Relaxed structures: P42/mnm ZnF2(110) on Pbam Ca2SnO4(101)

3 cells of ZnF2(110) on 1 of Ca2SnO4(101), with [1-10] along [10-1]; the film is strained by +3.0% and −0.2% in the plane and −1.2% along its normal. The learned potential PET-MAD placed the film on the substrate, for up to three pairs of terminations. DFT then relaxed up to 6 Å on each side of the interface, with the rest of the substrate held and the rest of the film rigid, and the same atoms of each slab alone.

The interface (26 Ca, 72 F, 52 O, 13 Sn and 36 Zn atoms), relaxed in r2SCAN+rVV10:
199
Lattice="6.612 0 0 0 9.6804 0 0 0 51.2" pbc="T T F"
O 5.605 3.101 6.822
O 1.818 4.417 6.821
Ca 2.651 6.386 7.044
Ca 3.397 2.906 7.274
Sn 6.514 4.737 7.375
O 0.427 6.706 7.483
O 4.245 0.355 7.985
O 4.538 5.499 7.974
O 1.658 1.763 8.264
Ca 5.302 7.932 8.384
Ca 6 1.692 8.623
Sn 2.438 0.045 8.835
O 2.933 7.764 8.889
O 0.106 4.415 9.412
O 0.433 9.137 9.411
O 4.084 3.009 9.579
Ca 1.092 6.633 9.846
Sn 4.742 4.872 10.013
Ca 1.826 3.113 10.207
O 5.438 6.75 10.418
O 2.655 0.42 10.837
O 2.827 5.352 10.809
O 0.004 1.847 11.016
Ca 3.619 7.895 11.269
Sn 0.641 9.668 11.467
Ca 4.364 1.798 11.606
O 1.336 7.797 11.849
O 5.097 4.365 12.084
O 5.326 9.205 12.214
O 2.471 2.97 12.47
Ca 6.111 6.599 12.66
Sn 3.155 4.84 12.859
Ca 0.199 3.082 13.058
O 3.838 6.711 13.247
O 0.983 0.475 13.504
O 1.212 5.316 13.634
O 4.97 1.871 13.891
Ca 1.997 7.922 14.08
Sn 5.653 0 14.279
Ca 2.697 1.759 14.478
O 6.336 7.81 14.668
O 3.482 4.365 14.924
O 3.711 9.205 15.055
O 0.856 2.97 15.311
Ca 4.495 6.599 15.501
Sn 1.54 4.84 15.7
Ca 5.196 3.082 15.899
O 2.223 6.711 16.088
O 5.98 0.475 16.345
O 6.209 5.316 16.475
O 3.355 1.871 16.732
Ca 0.382 7.922 16.921
Sn 4.038 0 17.12
Ca 1.082 1.759 17.319
O 4.721 7.81 17.509
O 1.867 4.365 17.765
O 2.096 9.205 17.896
O 5.853 2.97 18.152
Ca 2.88 6.599 18.342
Sn 6.536 4.84 18.541
Ca 3.58 3.082 18.74
O 0.608 6.711 18.929
O 4.365 0.475 19.186
O 4.594 5.313 19.311
O 1.736 1.892 19.558
Ca 5.331 7.922 19.817
Sn 2.446 0.019 19.926
Ca 6.05 1.779 20.159
O 3.077 7.822 20.391
O 0.477 9.235 20.527
O 0.257 4.336 20.59
O 4.222 2.943 20.989
Ca 1.241 6.588 21.169
Sn 4.936 4.812 21.339
Ca 1.97 3.019 21.586
O 5.613 6.648 21.831
O 2.607 0.555 21.986
O 2.944 5.303 22.092
Sn 0.638 9.662 22.523
O 0.155 1.944 22.551
Ca 3.66 7.946 22.73
O 5.334 9.34 22.904
Ca 4.398 1.717 23.1
O 1.391 7.967 23.232
O 5.168 4.232 23.33
O 2.602 2.948 24.002
Sn 3.307 4.837 24.053
Ca 6.339 6.734 24.111
Ca 0.306 3.305 24.432
O 4.07 6.572 24.675
O 1.472 5.296 24.821
F 5.207 2.031 25.442
F 5.387 8.59 25.496
F 5.685 4.923 25.803
F 3.122 0.359 26.508
Zn 4.725 6.924 26.522
F 0.651 0.556 26.578
Zn 5.204 0.414 26.659
Zn 1.525 5.386 26.702
F 0.31 7.072 26.695
Zn 2.173 2.042 26.815
F 0.627 3.285 26.819
F 3.198 3.726 26.79
Zn 1.636 8.562 26.843
Zn 5.176 3.643 27.12
F 2.825 7.031 27.108
F 4.963 8.575 28.033
F 4.94 1.941 28.052
F 4.937 5.414 28.101
F 1.542 5.27 28.683
F 1.853 2.021 28.782
F 1.559 8.598 28.807
F 6.232 3.657 29.921
Zn 1.635 3.687 30.002
F 3.649 3.703 30.012
Zn 4.929 5.344 30.046
Zn 1.625 6.915 30.002
Zn 4.952 8.533 29.997
F 3.65 0.443 30.088
Zn 1.638 0.467 30.1
F 6.243 0.494 30.056
Zn 4.913 2.048 30.057
F 3.609 6.937 30.057
F 6.245 6.928 30.077
F 1.626 2.079 31.311
F 1.626 5.306 31.311
F 1.626 8.533 31.311
F 4.932 2.08 32.016
F 4.932 5.307 32.016
F 4.932 8.534 32.016
F 0.327 0.457 33.3
F 2.923 0.473 33.301
Zn 4.93 0.468 33.301
Zn 1.624 2.079 33.3
F 0.327 3.684 33.3
F 2.923 3.7 33.301
Zn 4.93 3.694 33.301
Zn 1.624 5.305 33.3
F 0.327 6.911 33.3
F 2.923 6.926 33.301
Zn 4.93 6.921 33.301
Zn 1.624 8.532 33.3
F 4.932 2.079 34.584
F 4.932 5.306 34.584
F 4.932 8.533 34.584
F 1.626 2.08 35.289
F 1.626 5.307 35.289
F 1.626 8.534 35.289
Zn 1.624 0.468 36.574
F 3.633 0.457 36.573
F 6.229 0.473 36.574
Zn 4.93 2.079 36.573
Zn 1.624 3.694 36.574
F 3.633 3.684 36.573
F 6.229 3.7 36.574
Zn 4.93 5.305 36.573
Zn 1.624 6.921 36.574
F 3.633 6.911 36.573
F 6.229 6.926 36.574
Zn 4.93 8.532 36.573
F 1.626 2.079 37.857
F 1.626 5.306 37.857
F 1.626 8.533 37.857
F 4.932 2.08 38.562
F 4.932 5.307 38.562
F 4.932 8.534 38.562
F 0.324 0.466 39.836
F 2.932 0.465 39.836
Zn 4.933 0.466 39.803
F 0.324 3.692 39.836
F 2.932 3.692 39.836
Zn 4.933 3.693 39.803
F 0.324 6.919 39.836
F 2.932 6.918 39.836
Zn 4.933 6.92 39.803
Zn 1.628 2.079 39.88
Zn 1.628 5.306 39.88
Zn 1.628 8.532 39.88
F 4.936 2.078 41.095
F 4.936 5.305 41.095
F 4.936 8.531 41.095
F 1.629 2.079 41.854
F 1.629 5.306 41.854
F 1.629 8.533 41.854
Zn 4.934 2.079 43.047
Zn 4.934 5.306 43.047
Zn 4.934 8.533 43.047
F 3.718 0.465 43.242
F 3.718 3.692 43.242
F 3.718 6.919 43.242
Zn 1.629 0.462 43.283
F 6.151 0.464 43.25
Zn 1.629 3.689 43.283
F 6.151 3.691 43.25
Zn 1.629 6.916 43.283
F 6.151 6.918 43.25
F 1.632 2.075 44.381
F 1.632 5.302 44.381
F 1.632 8.529 44.381

The strained slab of P42/mnm ZnF2(110) alone (72 F and 36 Zn atoms), relaxed in r2SCAN+rVV10:
108
Lattice="6.612 0 0 0 9.6804 0 0 0 32" pbc="T T F"
F 4.901 2.089 6.568
F 4.901 5.316 6.568
F 4.901 8.543 6.568
F 0.374 0.478 7.698
F 2.812 0.478 7.696
Zn 4.9 0.476 7.658
F 0.374 3.704 7.698
F 2.813 3.704 7.696
Zn 4.9 3.703 7.658
F 0.375 6.931 7.698
F 2.813 6.931 7.696
Zn 4.9 6.93 7.658
Zn 1.594 2.091 7.901
Zn 1.594 5.318 7.901
Zn 1.594 8.545 7.901
F 4.897 2.091 9.088
F 4.897 5.318 9.088
F 4.897 8.544 9.088
F 1.593 2.091 9.842
F 1.593 5.318 9.842
F 1.593 8.545 9.842
Zn 1.592 0.478 11.139
F 3.591 0.477 11.101
F 6.205 0.477 11.1
Zn 4.898 2.091 11.06
Zn 1.592 3.705 11.139
F 3.591 3.704 11.101
F 6.206 3.704 11.1
Zn 4.898 5.318 11.06
Zn 1.592 6.932 11.139
F 3.591 6.931 11.101
F 6.205 6.931 11.1
Zn 4.898 8.544 11.06
F 1.591 2.092 12.374
F 1.591 5.319 12.374
F 1.591 8.545 12.374
F 4.897 2.093 13.079
F 4.897 5.319 13.079
F 4.897 8.546 13.079
F 0.292 0.47 14.362
F 2.888 0.485 14.364
Zn 4.895 0.48 14.363
Zn 1.589 2.091 14.363
F 0.292 3.697 14.362
F 2.888 3.712 14.364
Zn 4.895 3.707 14.363
Zn 1.589 5.318 14.363
F 0.292 6.923 14.362
F 2.888 6.939 14.364
Zn 4.895 6.934 14.363
Zn 1.589 8.545 14.363
F 4.897 2.092 15.647
F 4.897 5.319 15.647
F 4.897 8.545 15.647
F 1.591 2.093 16.352
F 1.591 5.319 16.352
F 1.591 8.546 16.352
Zn 1.589 0.48 17.636
F 3.598 0.47 17.635
F 6.194 0.485 17.637
Zn 4.895 2.091 17.636
Zn 1.589 3.707 17.636
F 3.598 3.697 17.635
F 6.194 3.712 17.637
Zn 4.895 5.318 17.636
Zn 1.589 6.934 17.636
F 3.598 6.923 17.635
F 6.194 6.939 17.637
Zn 4.895 8.545 17.636
F 1.591 2.092 18.92
F 1.591 5.319 18.92
F 1.591 8.545 18.92
F 4.897 2.093 19.625
F 4.897 5.319 19.625
F 4.897 8.546 19.625
F 0.288 0.478 20.899
F 2.897 0.478 20.899
Zn 4.898 0.479 20.866
Zn 1.593 2.091 20.942
F 0.288 3.705 20.899
F 2.897 3.704 20.899
Zn 4.898 3.705 20.866
Zn 1.593 5.318 20.942
F 0.288 6.932 20.899
F 2.897 6.931 20.899
Zn 4.898 6.932 20.866
Zn 1.593 8.545 20.942
F 4.901 2.091 22.158
F 4.901 5.317 22.158
F 4.901 8.544 22.158
F 1.594 2.092 22.917
F 1.594 5.319 22.917
F 1.594 8.545 22.917
Zn 4.899 2.092 24.11
Zn 4.899 5.319 24.11
Zn 4.899 8.545 24.11
Zn 1.594 0.475 24.346
F 3.683 0.478 24.305
F 6.116 0.477 24.313
Zn 1.594 3.702 24.346
F 3.683 3.705 24.305
F 6.116 3.704 24.313
Zn 1.594 6.929 24.346
F 3.683 6.932 24.305
F 6.116 6.931 24.313
F 1.597 2.088 25.444
F 1.597 5.315 25.444
F 1.597 8.541 25.444
